Relaxed structures: P63/mmc AuSn(10-10) on Pnma YCuS2(100)

3 cells of AuSn(10-10) on 3 of YCuS2(100), with [1-21-3] along [011]; the film is strained by +4.2% and −3.0% in the plane and −0.5% along its normal. The learned potential PET-MAD placed the film on the substrate, for up to three pairs of terminations. DFT then relaxed up to 6 Å on each side of the interface, with the rest of the substrate held and the rest of the film rigid, and the same atoms of each slab alone.

The interface (24 Au, 18 Cu, 36 S, 24 Sn and 18 Y atoms), relaxed in r2SCAN+rVV10:
120
Lattice="3.9301 6.2292 0 -7.8602 6.2292 0 0 0 48" pbc="T T F"
S -4.909 4.713 7.068
S -0.979 4.713 7.068
S 2.951 4.713 7.068
Y -6.875 6.043 8.124
Y -2.944 6.043 8.124
Y 0.985 6.043 8.124
Cu -0.97 3.857 9.173
Cu -4.9 10.087 9.173
Cu -0.97 10.087 9.173
S -0.983 1.51 9.276
S -4.913 7.739 9.276
S -0.983 7.739 9.276
Cu 0.983 2.311 10.4
S -2.945 4.642 10.385
S 0.985 4.642 10.385
Cu -2.947 8.54 10.4
Cu 0.983 8.54 10.4
S -2.945 10.871 10.385
Y -4.912 6.207 11.609
Y -0.982 6.207 11.609
Y 2.949 6.208 11.609
S -6.878 7.721 12.541
S -2.948 7.721 12.541
S 0.982 7.721 12.541
S -4.913 4.606 13.772
S -0.983 4.606 13.772
S -4.913 10.835 13.772
Y -2.948 3.086 14.713
Y 0.983 3.086 14.713
Y -2.948 9.316 14.713
Cu -4.913 5.463 15.888
Cu -0.983 5.463 15.888
Cu 2.948 5.463 15.888
S -0.983 1.57 15.992
S -4.913 7.799 15.992
S -0.983 7.799 15.992
S -2.948 4.659 17.02
S 0.983 4.659 17.02
S -2.948 10.888 17.02
Cu -6.878 6.995 17.124
Cu -2.948 6.995 17.124
Cu 0.983 6.995 17.124
Y -0.983 3.143 18.299
Y -4.913 9.372 18.299
Y -0.983 9.372 18.299
S 0.982 1.623 19.24
S -2.948 7.852 19.24
S 0.983 7.852 19.24
S -4.913 4.738 20.471
S -0.983 4.738 20.471
S 2.948 4.738 20.471
Y -6.882 6.258 21.385
Y -2.938 6.262 21.398
Y 0.977 6.259 21.414
S -0.983 1.573 22.638
Cu -0.968 3.929 22.608
S -4.923 7.86 22.572
Cu -0.985 10.119 22.589
Cu -4.92 10.193 22.623
S -0.976 7.766 22.697
Cu -2.941 2.432 23.658
S -2.958 4.751 23.741
Cu -2.957 8.631 23.655
S -2.925 10.976 23.735
Cu 0.954 2.398 23.75
S 0.973 4.739 23.767
Y -4.927 6.438 24.87
Y 3.001 6.3 24.967
Y -1.048 6.222 25.122
S 0.965 7.834 25.784
S -2.924 7.941 25.815
S 0.971 1.619 25.889
Sn -4.831 10.4 27.573
Sn -3.771 5.783 27.751
Au -1.195 4.981 27.872
Sn -2.123 2.415 28.036
Au -0.202 0.63 28.791
Au -2.939 8.822 28.762
Au 1.209 5.738 28.939
Au -5.427 7.708 28.942
Au -4.263 3.446 29.276
Sn -1.089 7.045 29.837
Sn 0.518 3.25 29.878
Sn -6.273 5.16 29.947
Sn -2.619 4.511 31.133
Sn 2.374 6.357 31.343
Sn -4.142 8.479 31.318
Au 0.417 8.043 32.324
Au -0.897 2.758 32.384
Au -4.75 5.844 32.418
Au 1.714 3.776 32.466
Au -2.146 6.986 32.509
Au -3.472 11.089 32.469
Sn -0.186 5.388 33.659
Sn -6.736 7.464 33.659
Sn -1.496 9.54 33.659
Sn -2.151 2.273 34.904
Sn -3.461 6.426 34.904
Sn -4.771 10.579 34.904
Au -0.186 0.716 36.149
Au -4.116 3.83 36.149
Au -1.496 4.869 36.149
Au 1.124 5.907 36.149
Au -5.426 7.983 36.149
Au -2.806 9.021 36.149
Sn 0.466 3.31 37.303
Sn -6.084 5.386 37.303
Sn -0.844 7.462 37.303
Sn -2.805 4.352 38.681
Sn 2.435 6.429 38.681
Sn -4.115 8.505 38.681
Au -0.839 2.75 39.773
Au 1.771 3.875 39.767
Au -4.779 5.952 39.767
Au -2.149 6.903 39.773
Au 0.461 8.028 39.767
Au -3.459 11.055 39.773
Sn -0.19 5.388 40.934
Sn -6.74 7.465 40.934
Sn -1.5 9.541 40.934

The strained slab of P63/mmc AuSn(10-10) alone (24 Au and 24 Sn atoms), relaxed in r2SCAN+rVV10:
48
Lattice="3.9301 6.2292 0 -7.8602 6.2292 0 0 0 26.88" pbc="T T F"
Sn -2.156 2.327 6.726
Sn -3.466 6.48 6.726
Sn -4.776 10.632 6.726
Au -0.218 0.844 7.979
Au -4.095 3.81 7.978
Au -1.528 4.997 7.979
Au 1.145 5.886 7.978
Au -5.405 7.963 7.978
Au -2.838 9.149 7.979
Sn 0.464 3.365 9.013
Sn -6.086 5.441 9.013
Sn -0.846 7.518 9.013
Sn -2.812 4.401 10.409
Sn 2.429 6.477 10.409
Sn -4.122 8.554 10.409
Au -0.84 2.856 11.595
Au 1.767 3.869 11.595
Au -4.783 5.945 11.595
Au -2.15 7.009 11.595
Au 0.457 8.021 11.595
Au -3.46 11.162 11.595
Sn -0.192 5.438 12.806
Sn -6.742 7.514 12.806
Sn -1.502 9.591 12.806
Sn -2.157 2.324 14.051
Sn -3.467 6.476 14.051
Sn -4.777 10.629 14.051
Au -0.192 0.766 15.296
Au -4.122 3.881 15.296
Au -1.502 4.919 15.296
Au 1.118 5.957 15.296
Au -5.432 8.034 15.296
Au -2.812 9.072 15.296
Sn 0.459 3.36 16.451
Sn -6.091 5.437 16.451
Sn -0.851 7.513 16.451
Sn -2.812 4.403 17.828
Sn 2.428 6.479 17.828
Sn -4.122 8.556 17.828
Au -0.846 2.8 18.92
Au 1.764 3.926 18.914
Au -4.786 6.002 18.914
Au -2.156 6.953 18.92
Au 0.454 8.079 18.914
Au -3.466 11.106 18.92
Sn -0.196 5.439 20.081
Sn -6.746 7.515 20.081
Sn -1.506 9.591 20.081
